Relaxed structures from a DFT study of an interstitial O2 molecule in amorphous InGaZnO4 (cooled at 270 K/ps)

They can include metastable forms and reference structures, such as a clean host or a free molecule. Learned potentials proposed many of the starting structures, and made any amorphous part.

A periodic cell (Ga24In24O98Zn24, net moment 2 μB), relaxed in r2SCAN:
170
Lattice="12.9061 0 0 0 12.9061 0 0 0 12.9061" pbc="T T T"
O 2.295 12.298 0.018
Zn 2.606 3.34 0.11
O 4.213 4.325 0.134
O 2.473 7.087 0.308
Zn 5.516 2.947 0.351
Zn 6.409 7.399 0.39
O 4.364 1.399 0.73
Ga 10.669 10.406 0.722
O 10.05 4.218 0.84
O 6.071 11.91 0.81
O 11.356 12.084 0.828
O 12.098 6.069 1.012
O 7.362 2.794 1.071
Zn 10.488 2.316 1.277
O 8.929 10.465 1.324
O 11.625 9.034 1.429
In 7.989 4.754 1.48
In 1.171 6.01 1.48
Zn 0.817 2.118 1.633
O 5.034 7.414 1.734
In 3.237 8.508 1.663
O 1.605 10.093 1.683
O 1.741 4.019 1.838
O 9.534 0.799 2.088
O 8.224 7.472 2.309
Zn 7.776 1.385 2.378
O 12.03 1.694 2.406
Zn 10.95 5.293 2.358
Ga 8.295 9.272 2.547
In 1.91 12 2.55
O 2.211 1.166 2.636
Ga 4.226 1.183 2.569
Ga 11.158 12.869 2.58
Zn 6.073 11.845 2.799
O 1.472 7.569 2.915
O 6.612 9.967 2.944
In 0.068 9.213 3.033
O 12.616 11.576 3.136
O 4.059 12.159 3.137
O 6.064 0.888 3.22
O 4.293 2.977 3.159
O 6.559 5.17 3.155
Ga 5.101 6.356 3.213
O 9.177 5.032 3.289
Ga 2.83 4.063 3.411
O 12.249 4.933 3.758
O 3.49 5.761 3.828
O 3.753 8.921 3.753
Ga 7.854 6.548 3.875
O 11.661 7.738 3.93
O 7.786 2.551 4.027
Zn 5.968 3.465 3.953
O 9.443 9.788 3.968
Ga 5.551 9.088 4.152
O 6.159 7.375 4.429
O 10.572 12.495 4.548
O 1.73 3.29 4.612
O 1.858 12.234 4.643
Ga 9.037 3.714 4.659
O 7.536 12.185 4.698
Zn 1.936 1.364 4.782
In 12.551 3.17 4.857
Ga 12.374 6.344 4.903
In 2.451 7.744 4.946
Ga 10.269 8.417 4.894
Ga 9.16 11.345 4.967
Ga 6.883 1.151 5.147
O 10.538 2.827 5.116
O 0.847 9.305 5.094
O 9.021 7.126 5.16
In 12.713 12.185 5.171
In 3.786 11.87 5.34
O 5.422 10.219 5.615
O 0.013 1.262 5.712
O 5.82 2.751 5.778
O 1.084 6.378 5.805
Zn 10.184 1.116 5.85
O 5.487 0.08 6.064
O 8.371 4.653 6.096
O 11.308 6.275 6.419
O 11.032 9.251 6.371
Ga 6.714 11.432 6.36
O 8.226 1.327 6.485
O 2.696 1.194 6.597
O 8.479 10.681 6.585
Zn 4.473 1.777 6.745
Ga 9.496 5.983 6.718
Ga 12.865 9.652 6.661
O 0.175 3.746 6.89
Zn 6.626 4.044 6.992
O 3.271 7.944 6.991
O 3.067 10.954 7.014
O 12.827 11.435 7.086
Ga 1.286 5.164 7.199
O 5.813 5.747 7.189
O 10.29 12.874 7.451
In 4.556 9.613 7.619
O 3.007 4.856 7.67
O 8.85 7.399 7.74
In 1.095 1.857 7.758
Zn 7.043 6.945 7.905
In 9.583 9.421 7.934
Zn 11.961 7.163 8.022
Ga 8.777 0.742 8.141
O 6.016 11.04 8.06
In 4.251 6.456 8.333
O 0.363 8.805 8.267
Zn 11.808 3.958 8.466
O 10.049 4.941 8.455
O 4.534 2.367 8.576
Zn 2.314 11.551 8.614
O 12.147 1.959 8.73
O 0.191 5.707 8.685
O 5.62 8.137 8.689
Zn 2.201 8.506 8.669
In 11.905 12.628 8.721
O 7.109 3.591 8.877
Ga 3.458 3.737 9.118
O 7.381 0.186 9.193
Ga 8.902 3.72 9.213
O 9.457 2 9.307
O 10.867 8.104 9.267
O 10.896 10.803 9.334
O 1.149 12.851 9.291
O 1.76 3.1 9.396
O 3.248 9.963 9.48
O 8.358 9.662 9.629
In 6.1 1.769 9.729
Ga 6.263 11.673 9.738
Zn 9.549 6.741 9.798
O 7.582 6.491 9.908
O 2.75 7.054 9.858
O 4.566 4.951 10.082
In 12.312 9.449 10.232
Zn 11.039 1.999 10.5
In 0.932 6.274 10.537
In 6.846 8.387 10.508
O 5.192 0.001 10.666
Ga 9.587 10.517 10.661
O 3.061 1.2 10.802
O 11.722 0.175 10.897
O 11.731 3.865 10.854
In 6.671 4.866 10.861
Zn 0.69 3.309 11.018
O 5.986 10.356 10.991
O 8.825 4.114 11.055
Zn 4.146 9.223 11.051
O 3.586 2.241 11.165
O 0.103 7.891 11.423
O 0.669 10.76 11.379
In 0.815 0.081 11.474
O 6.438 2.783 11.475
O 10.279 6.411 11.604
O 5.108 7.565 11.583
O 8.796 11.807 11.658
O 1.717 4.855 11.784
Ga 10.411 4.628 11.934
In 3.728 6.011 11.879
O 10.699 9.632 11.889
Zn 8.228 2.474 12.171
O 10.011 1.872 12.297
Zn 10.271 12.893 12.334
O 1.071 2.047 12.523
O 7.609 8.652 12.472
In 4.45 12.478 12.595
Ga 1.842 10.464 12.73
In 11.405 7.655 12.762
O 3.559 9.842 12.796
In 7.349 10.671 12.759
O 6.93 5.568 12.851

A periodic cell (Ga24In24O98Zn24, net moment 2 μB), relaxed in HSE06:
170
Lattice="12.9061 0 0 0 12.9061 0 0 0 12.9061" pbc="T T T"
Zn 2.552 3.415 0.096
O 4.208 4.312 0.129
Zn 5.517 2.949 0.335
O 2.452 6.978 0.369
Zn 6.404 7.381 0.385
O 4.418 1.379 0.741
Ga 10.643 10.371 0.721
O 10.051 4.204 0.84
O 6.021 11.829 0.798
O 11.322 12.044 0.844
O 12.106 6.071 1.042
O 7.364 2.795 1.069
Zn 10.488 2.291 1.262
O 8.907 10.432 1.322
O 11.635 9.025 1.425
In 7.986 4.74 1.483
Zn 0.827 2.054 1.584
In 1.144 6.003 1.603
O 5.029 7.419 1.733
In 3.21 8.462 1.658
O 1.607 10.141 1.691
O 1.711 4.002 1.838
O 9.53 0.79 2.101
O 12.038 1.649 2.347
O 8.21 7.484 2.325
Zn 7.777 1.389 2.384
Zn 10.941 5.281 2.364
O 2.217 1.111 2.593
Ga 4.237 1.155 2.565
Ga 8.275 9.277 2.574
In 1.921 11.967 2.635
Ga 11.153 12.857 2.573
Zn 6.04 11.822 2.784
O 1.454 7.613 2.939
In 0.051 9.248 3.037
O 6.604 9.966 2.989
O 6.076 0.856 3.22
O 4.282 2.928 3.185
O 6.551 5.168 3.153
Ga 5.087 6.35 3.198
O 12.616 11.566 3.171
O 4.053 12.155 3.195
O 9.162 5.025 3.277
Ga 2.832 4.029 3.384
O 12.262 4.966 3.769
O 3.473 5.728 3.754
O 3.744 8.893 3.751
Ga 7.836 6.549 3.871
O 7.778 2.552 4.029
Zn 5.958 3.46 3.955
O 11.665 7.777 3.952
O 9.43 9.796 3.985
Ga 5.531 9.078 4.173
O 6.139 7.362 4.423
O 1.711 3.277 4.576
O 10.571 12.493 4.553
Ga 9.028 3.716 4.655
O 7.549 12.194 4.747
O 1.856 12.258 4.692
Zn 1.925 1.375 4.792
In 12.554 3.21 4.882
Ga 12.375 6.38 4.912
Ga 10.252 8.422 4.903
In 2.42 7.817 4.978
Ga 9.166 11.348 4.993
O 10.546 2.841 5.072
O 9.022 7.113 5.144
O 0.828 9.334 5.11
Ga 6.889 1.153 5.158
In 12.7 12.215 5.183
In 3.794 11.905 5.379
O 5.418 10.216 5.631
O 0.003 1.288 5.711
Zn 10.188 1.133 5.831
O 5.831 2.757 5.782
O 1.089 6.407 5.808
O 5.491 0.089 6.077
O 8.388 4.654 6.099
O 11.309 6.291 6.421
O 11.011 9.245 6.385
Ga 6.719 11.426 6.363
O 8.245 1.353 6.479
O 2.698 1.224 6.605
O 8.487 10.676 6.604
Ga 9.501 5.99 6.718
Ga 12.829 9.667 6.67
Zn 4.485 1.789 6.761
O 0.19 3.773 6.891
Zn 6.63 4.063 6.993
O 3.279 7.976 6.991
O 3.083 10.972 7.026
O 12.792 11.447 7.075
Ga 1.289 5.196 7.206
O 5.809 5.761 7.213
O 10.306 -0.001 7.452
In 4.563 9.635 7.633
In 1.095 1.874 7.745
O 3.008 4.9 7.675
O 8.845 7.403 7.723
Zn 7.041 6.96 7.923
In 9.571 9.409 7.943
Zn 11.953 7.164 8.039
Ga 8.794 0.767 8.13
O 6.022 11.056 8.063
In 4.255 6.484 8.341
O 0.347 8.826 8.272
Zn 11.816 3.962 8.474
O 10.063 4.952 8.453
O 4.575 2.406 8.579
Zn 2.192 8.525 8.642
Zn 2.323 11.547 8.631
O 12.176 1.968 8.739
O 0.206 5.725 8.697
O 5.615 8.156 8.696
In 11.899 12.632 8.724
O 7.132 3.613 8.877
Ga 3.481 3.768 9.098
O 7.404 0.202 9.177
Ga 8.918 3.742 9.218
O 9.472 2.026 9.29
O 10.855 8.11 9.273
O 10.895 10.802 9.346
O 1.129 12.828 9.286
O 1.8 3.088 9.357
O 3.246 9.967 9.475
O 8.358 9.647 9.635
In 6.145 1.793 9.709
Ga 6.284 11.69 9.736
Zn 9.549 6.757 9.837
O 2.762 7.095 9.847
O 7.586 6.509 9.923
O 4.574 4.972 10.08
In 12.298 9.446 10.241
Zn 11.027 1.994 10.51
In 0.973 6.296 10.531
In 6.83 8.398 10.51
O 5.24 0.038 10.647
O 3.059 1.218 10.684
Ga 9.588 10.493 10.664
O 11.722 0.174 10.891
O 11.733 3.848 10.867
In 6.676 4.882 10.858
Zn 0.698 3.287 10.963
Zn 4.121 9.181 11.041
O 5.979 10.37 10.98
O 3.607 2.172 11.14
O 8.838 4.129 11.056
In 0.813 0.048 11.441
O 0.103 7.881 11.405
O 0.628 10.746 11.412
O 6.444 2.804 11.455
O 10.308 6.406 11.627
O 5.108 7.531 11.572
O 1.764 4.824 11.677
O 8.796 11.774 11.666
Ga 10.421 4.624 11.942
In 3.737 5.993 11.905
O 10.688 9.602 11.894
Zn 8.228 2.497 12.173
O 9.992 1.846 12.294
Zn 10.275 12.872 12.331
O 1.082 2.02 12.473
O 7.581 8.649 12.458
In 4.499 12.528 12.547
Ga 1.85 10.47 12.726
In 11.446 7.64 12.769
O 3.476 9.683 12.787
In 7.344 10.653 12.751
O 2.389 12.274 12.753
O 6.946 5.553 12.854

A periodic cell (Ga24In24O98Zn24, charge -1, net moment 1 μB), relaxed in r2SCAN:
170
Lattice="12.9061 0 0 0 12.9061 0 0 0 12.9061" pbc="T T T"
O 4.187 4.306 0.022
Zn 2.826 3.023 0.196
O 2.514 7.129 0.249
Zn 6.343 7.442 0.343
O 2.214 12.3 0.268
Zn 5.582 3.056 0.367
O 4.291 1.541 0.732
Ga 10.609 10.419 0.723
O 10.062 4.245 0.846
O 11.289 12.091 0.815
O 5.994 11.906 0.862
O 12.112 6.09 0.993
O 7.39 2.84 1.091
Zn 10.49 2.335 1.267
In 1.225 5.91 1.261
O 8.858 10.484 1.282
O 11.567 9.048 1.447
In 8.016 4.813 1.49
Zn 0.848 2.123 1.641
O 5.032 7.421 1.748
In 3.224 8.499 1.656
O 1.583 10.035 1.718
O 1.803 3.974 1.819
O 9.54 0.862 2.145
O 8.233 7.476 2.315
Zn 7.77 1.417 2.393
O 12.047 1.715 2.36
Zn 10.982 5.313 2.356
Ga 8.257 9.283 2.51
In 1.883 12.036 2.505
Ga 4.219 1.218 2.604
Ga 11.163 12.89 2.555
O 2.242 1.219 2.698
Zn 6.051 11.844 2.824
O 1.489 7.453 2.851
In 0.093 9.091 2.983
O 6.596 9.972 2.968
O 12.618 11.66 3.084
O 4.054 12.175 3.133
O 6.055 0.899 3.215
O 4.32 3.028 3.153
O 6.57 5.183 3.168
Ga 5.113 6.365 3.221
O 9.196 5.051 3.296
Ga 2.826 4.074 3.422
O 12.251 4.891 3.753
O 3.745 8.913 3.758
O 3.523 5.756 3.882
Ga 7.856 6.556 3.885
O 11.632 7.673 3.892
O 9.417 9.791 3.941
O 7.755 2.584 4.028
Zn 5.961 3.498 4.01
Ga 5.541 9.083 4.166
O 6.164 7.378 4.443
O 10.549 12.467 4.537
O 1.757 3.3 4.648
Ga 9.044 3.71 4.646
O 1.857 12.235 4.623
O 7.512 12.197 4.742
Zn 1.956 1.36 4.841
Ga 10.256 8.413 4.842
In 12.575 3.144 4.852
Ga 12.37 6.305 4.888
In 2.463 7.659 4.895
O 0.827 9.22 5.035
Ga 9.129 11.335 4.968
O 10.553 2.837 5.09
In 12.709 12.176 5.128
Ga 6.869 1.155 5.16
O 9.01 7.138 5.173
In 3.782 11.804 5.29
O 5.423 10.201 5.633
O 0.001 1.242 5.703
Zn 10.198 1.109 5.785
O 5.789 2.716 5.816
O 1.081 6.329 5.792
O 5.456 0.054 6.069
O 8.369 4.657 6.075
O 11.018 9.197 6.34
O 8.271 1.432 6.42
O 11.309 6.226 6.407
Ga 6.683 11.428 6.426
Ga 12.858 9.614 6.598
O 8.458 10.662 6.592
O 2.683 1.193 6.664
Ga 9.496 5.973 6.711
Zn 4.493 1.69 6.856
O 0.212 3.697 6.896
O 2.991 10.829 6.9
Zn 6.656 4.01 6.985
O 3.26 7.843 6.954
O 12.762 11.384 7.018
Ga 1.309 5.124 7.179
O 5.823 5.71 7.162
O 10.26 12.892 7.416
In 4.502 9.565 7.616
O 2.993 4.732 7.718
O 8.851 7.372 7.75
In 1.087 1.83 7.843
Zn 7.035 6.923 7.897
In 9.583 9.401 7.914
Zn 11.949 7.154 7.993
Ga 8.762 0.801 8.078
O 5.942 11.001 8.1
O 0.343 8.777 8.217
In 4.242 6.374 8.3
Zn 11.791 3.96 8.394
O 10.056 4.921 8.436
Zn 2.243 11.56 8.445
O 0.174 5.674 8.648
O 5.592 8.085 8.649
Zn 2.165 8.391 8.611
O 12.079 2.016 8.717
O 4.569 2.266 8.699
In 11.839 12.633 8.695
O 7.244 0.207 8.872
O 7.141 3.634 8.877
O 1.003 12.839 9.121
Ga 3.483 3.64 9.19
Ga 8.928 3.724 9.243
O 10.883 8.107 9.255
O 10.882 10.799 9.326
O 9.381 1.962 9.385
O 3.17 9.844 9.41
O 1.852 2.923 9.593
O 8.368 9.606 9.621
O 3.715 12.473 9.622
Ga 6.164 11.785 9.742
In 6.24 1.822 9.786
Zn 9.527 6.801 9.819
O 2.698 6.938 9.815
O 7.574 6.544 9.919
O 4.577 4.925 10.062
In 12.34 9.484 10.204
Zn 11.07 2.03 10.501
In 0.84 6.258 10.512
In 6.768 8.443 10.469
Ga 9.573 10.479 10.654
O 3.179 12.748 10.796
O 11.784 0.209 10.888
O 11.784 3.872 10.934
In 6.682 4.943 10.878
O 5.876 10.39 10.931
Zn 4.064 9.237 11.034
O 5.849 0.169 11.066
O 8.868 4.164 11.065
Zn 0.746 3.33 11.16
In 0.936 0.082 11.369
O 0.112 7.928 11.401
O 0.715 10.793 11.364
O 6.477 2.923 11.499
O 5.067 7.556 11.541
O 10.305 6.444 11.597
O 8.806 11.813 11.605
In 3.667 5.996 11.8
O 1.588 4.96 11.898
O 10.708 9.642 11.888
Ga 10.45 4.665 11.952
Zn 8.254 2.522 12.185
O 10.018 1.874 12.298
Zn 10.31 12.894 12.253
O 7.518 8.733 12.442
O 1.222 1.975 12.514
In 4.453 12.607 12.605
In 7.273 10.772 12.687
In 11.426 7.69 12.757
O 3.523 9.834 12.788
Ga 1.825 10.495 12.782
O 6.936 5.618 12.877

A periodic cell (Ga24In24O98Zn24, charge -1, net moment 1 μB), relaxed in HSE06:
170
Lattice="12.9061 0 0 0 12.9061 0 0 0 12.9061" pbc="T T T"
Zn 2.835 3.011 0.199
Zn 5.591 3.065 0.35
O 2.522 7.087 0.259
Zn 6.332 7.418 0.332
O 2.248 12.287 0.267
O 4.306 1.548 0.74
Ga 10.596 10.391 0.728
O 10.059 4.247 0.837
O 5.95 11.858 0.824
O 11.256 12.063 0.815
O 12.127 6.093 1.004
O 7.394 2.845 1.088
Zn 10.48 2.325 1.243
In 1.228 5.893 1.259
O 8.845 10.447 1.278
O 11.588 9.039 1.439
In 8.015 4.806 1.491
Zn 0.855 2.113 1.632
In 3.218 8.473 1.649
O 5.028 7.415 1.747
O 1.585 10.042 1.741
O 1.815 3.973 1.81
O 9.541 0.86 2.154
O 12.042 1.711 2.295
O 8.23 7.481 2.328
Zn 7.773 1.426 2.4
Zn 10.987 5.295 2.355
Ga 8.243 9.283 2.532
In 1.886 12.038 2.521
Ga 11.171 12.902 2.533
Ga 4.222 1.215 2.61
O 2.249 1.21 2.684
O 1.496 7.439 2.841
Zn 6.008 11.829 2.783
In 0.109 9.054 2.975
O 6.588 9.977 2.991
O 12.632 11.725 3.079
O 6.06 0.875 3.204
O 4.312 3.011 3.177
O 6.566 5.185 3.171
Ga 5.112 6.37 3.224
O 4.042 12.178 3.151
O 9.183 5.036 3.284
Ga 2.825 4.069 3.422
O 12.23 4.895 3.78
O 3.748 8.874 3.752
O 3.528 5.745 3.875
Ga 7.854 6.551 3.882
O 11.635 7.684 3.904
O 7.747 2.577 4.038
Zn 5.956 3.498 4.018
O 9.404 9.787 3.957
Ga 5.533 9.079 4.179
O 6.166 7.379 4.439
O 10.549 12.455 4.547
O 1.73 3.305 4.622
Ga 9.038 3.706 4.646
O 1.863 12.249 4.634
Zn 1.938 1.375 4.849
Ga 10.249 8.408 4.846
O 7.526 12.203 4.792
In 12.565 3.172 4.9
Ga 12.368 6.316 4.896
In 2.463 7.66 4.899
O 0.821 9.208 5.027
Ga 9.137 11.329 4.99
O 10.548 2.83 5.074
In 12.709 12.204 5.118
Ga 6.869 1.154 5.173
O 9.02 7.118 5.162
In 3.78 11.82 5.301
O 5.418 10.201 5.64
O 12.9 1.259 5.692
Zn 10.188 1.102 5.777
O 5.796 2.717 5.822
O 1.084 6.335 5.791
O 5.445 0.058 6.063
O 8.383 4.653 6.078
O 11.011 9.181 6.347
O 8.269 1.435 6.431
O 11.314 6.233 6.413
Ga 6.686 11.423 6.417
Ga 12.843 9.619 6.584
O 8.463 10.643 6.602
O 2.671 1.233 6.671
Ga 9.505 5.969 6.714
Zn 4.49 1.697 6.858
O 0.223 3.71 6.916
O 3.274 7.861 6.945
O 3.01 10.848 6.906
Zn 6.66 4.02 6.99
O 12.737 11.387 6.985
Ga 1.308 5.142 7.19
O 5.824 5.717 7.181
O 10.262 -0.001 7.433
In 4.51 9.589 7.627
O 2.993 4.765 7.724
O 8.852 7.368 7.739
In 1.095 1.834 7.864
Zn 7.035 6.937 7.906
In 9.579 9.386 7.915
Zn 11.949 7.164 7.999
Ga 8.771 0.819 8.084
O 5.947 11.032 8.096
O 0.339 8.8 8.213
In 4.246 6.396 8.295
Zn 11.803 3.96 8.42
O 10.065 4.92 8.436
Zn 2.248 11.55 8.462
O 5.592 8.104 8.647
Zn 2.168 8.408 8.58
O 12.101 2.011 8.722
O 4.584 2.295 8.693
O 0.187 5.695 8.659
In 11.837 12.629 8.693
O 7.275 0.223 8.915
O 7.149 3.635 8.882
O 0.987 12.822 9.12
Ga 3.492 3.662 9.176
Ga 8.931 3.737 9.244
O 10.879 8.117 9.257
O 10.891 10.797 9.341
O 9.402 1.987 9.368
O 3.173 9.852 9.4
O 1.868 2.937 9.578
O 8.377 9.582 9.623
O 3.676 12.536 9.638
Ga 6.201 11.787 9.746
In 6.232 1.828 9.78
Zn 9.528 6.813 9.837
O 2.712 6.965 9.802
O 7.573 6.549 9.928
O 4.58 4.939 10.058
In 12.337 9.488 10.208
Zn 11.065 2.02 10.504
In 0.876 6.286 10.502
In 6.762 8.441 10.468
Ga 9.578 10.453 10.657
O 3.159 12.813 10.79
O 11.784 0.205 10.887
O 11.781 3.852 10.943
In 6.684 4.945 10.87
O 5.889 10.388 10.915
O 5.822 0.173 11.046
Zn 4.053 9.218 11.027
Zn 0.758 3.331 11.15
O 8.871 4.174 11.062
In 0.924 0.067 11.368
O 0.11 7.931 11.386
O 0.709 10.793 11.387
O 6.481 2.928 11.48
O 5.066 7.538 11.527
O 10.328 6.441 11.605
O 8.797 11.774 11.61
In 3.673 5.985 11.8
Ga 10.453 4.663 11.947
O 1.591 4.967 11.864
O 10.706 9.62 11.894
Zn 8.253 2.538 12.18
Zn 10.3 12.876 12.246
O 9.999 1.852 12.289
O 7.492 8.724 12.433
O 1.234 1.959 12.492
In 4.449 12.648 12.591
In 7.266 10.747 12.684
In 11.452 7.68 12.755
O 3.478 9.761 12.782
Ga 1.823 10.495 12.802
O 4.187 4.298 12.903
O 6.94 5.595 12.874

A periodic cell (Ga24In24O98Zn24, charge -2), relaxed in r2SCAN:
170
Lattice="12.9061 0 0 0 12.9061 0 0 0 12.9061" pbc="T T T"
O 4.201 4.339 0.036
Zn 2.838 3.056 0.189
O 2.503 7.107 0.264
Zn 6.34 7.475 0.321
O 2.192 12.306 0.304
Zn 5.587 3.074 0.375
Ga 10.581 10.422 0.723
O 4.294 1.573 0.754
O 10.066 4.241 0.841
O 11.282 12.084 0.823
O 5.946 11.886 0.87
O 12.11 6.089 0.994
O 7.402 2.838 1.085
Zn 10.493 2.328 1.253
In 1.218 5.899 1.275
O 8.828 10.505 1.266
In 8.02 4.814 1.483
O 11.537 9.051 1.462
Zn 0.863 2.092 1.606
O 5.036 7.428 1.737
In 3.211 8.491 1.656
O 1.563 10.033 1.732
O 1.806 3.967 1.817
O 9.547 0.876 2.163
O 12.059 1.717 2.349
O 8.24 7.49 2.323
Zn 7.769 1.415 2.394
Zn 10.975 5.31 2.35
Ga 8.243 9.301 2.497
In 1.883 12.031 2.51
Ga 4.224 1.219 2.617
Ga 11.162 12.893 2.554
O 2.241 1.221 2.71
Zn 6.022 11.837 2.821
O 1.468 7.447 2.857
In 0.077 9.097 2.987
O 6.591 9.979 2.986
O 12.596 11.661 3.087
O 6.063 0.89 3.217
O 4.327 3.026 3.172
O 6.572 5.184 3.161
Ga 5.114 6.368 3.205
O 4.045 12.19 3.168
O 9.197 5.048 3.292
Ga 2.83 4.071 3.417
O 12.246 4.885 3.742
O 3.738 8.896 3.751
O 3.523 5.757 3.864
Ga 7.854 6.559 3.887
O 11.617 7.668 3.886
O 9.416 9.801 3.934
O 7.761 2.578 4.027
Zn 5.971 3.503 4.021
Ga 5.53 9.083 4.169
O 6.157 7.377 4.437
O 1.753 3.311 4.641
Ga 9.047 3.703 4.647
O 1.836 12.219 4.622
O 10.538 12.484 4.563
Zn 1.957 1.363 4.816
In 12.575 3.134 4.834
Ga 10.242 8.412 4.835
O 7.517 12.203 4.78
Ga 12.359 6.301 4.878
In 2.452 7.655 4.888
O 0.818 9.219 5.035
Ga 9.13 11.335 4.982
O 10.555 2.834 5.115
In 12.693 12.18 5.125
Ga 6.878 1.153 5.177
O 9.001 7.138 5.181
In 3.754 11.834 5.337
O 5.412 10.204 5.626
O 0.012 1.242 5.698
Zn 10.188 1.11 5.842
O 5.798 2.712 5.812
O 1.069 6.324 5.78
O 8.343 4.665 6.049
O 5.456 0.05 6.085
O 11.022 9.161 6.341
O 8.273 1.455 6.442
O 11.305 6.199 6.398
Ga 6.677 11.417 6.448
O 2.711 1.188 6.619
Ga 12.862 9.62 6.603
O 8.462 10.636 6.594
Ga 9.493 5.945 6.718
Zn 4.515 1.677 6.878
O 0.231 3.677 6.877
O 3.253 7.827 6.936
O 2.973 10.829 6.927
Zn 6.65 3.993 7.006
O 12.681 11.383 7.002
Ga 1.299 5.122 7.169
O 5.828 5.701 7.166
O 10.221 12.889 7.476
In 4.493 9.545 7.591
O 2.984 4.745 7.703
In 1.114 1.798 7.824
O 8.866 7.345 7.764
Zn 7.044 6.907 7.91
In 9.595 9.389 7.91
Zn 11.935 7.141 7.981
Ga 8.694 0.78 8.113
O 5.963 10.937 8.104
O 0.339 8.762 8.208
Zn 11.782 3.921 8.324
In 4.241 6.373 8.294
O 10.06 4.845 8.378
O 0.156 5.656 8.631
O 5.59 8.07 8.629
Zn 2.156 8.369 8.609
Zn 2.473 11.58 8.604
O 12.086 1.994 8.69
O 4.617 2.384 8.653
In 11.865 12.619 8.696
O 7.09 0.245 8.783
O 7.15 3.659 8.896
O 1.067 12.829 9.08
Ga 3.469 3.67 9.183
Ga 8.936 3.701 9.249
O 10.901 8.098 9.263
O 10.902 10.789 9.337
O 9.345 1.925 9.43
O 3.18 9.783 9.41
O 3.951 12.537 9.545
O 1.851 2.918 9.576
O 8.419 9.523 9.643
Ga 5.858 11.876 9.708
In 6.205 1.841 9.813
O 2.671 6.899 9.801
O 7.559 6.583 9.942
Zn 9.487 6.902 9.881
O 4.57 4.943 10.068
In 12.368 9.479 10.205
In 6.72 8.497 10.448
Zn 11.087 2.021 10.482
In 0.814 6.226 10.501
Ga 9.587 10.459 10.657
O 11.88 0.232 10.883
O 11.789 3.866 10.94
In 6.688 4.966 10.879
O 5.82 10.432 10.912
O 3.26 12.549 10.856
O 8.877 4.168 11.063
Zn 4.05 9.283 11.062
O 5.988 0.209 11.162
Zn 0.748 3.313 11.152
In 1.086 0.084 11.297
O 0.114 7.906 11.398
O 0.725 10.785 11.36
O 6.477 2.963 11.51
O 5.053 7.571 11.538
O 10.299 6.451 11.615
O 8.868 11.818 11.6
In 3.654 6.013 11.79
Ga 10.454 4.666 11.947
O 1.588 4.946 11.891
O 10.72 9.629 11.897
Zn 8.257 2.503 12.165
Zn 10.398 12.89 12.212
O 10.028 1.862 12.289
O 7.48 8.798 12.42
O 1.267 1.98 12.502
In 7.25 10.856 12.619
In 4.463 12.667 12.581
In 11.437 7.697 12.765
O 3.491 9.795 12.823
Ga 1.821 10.511 12.792
O 6.96 5.652 12.877
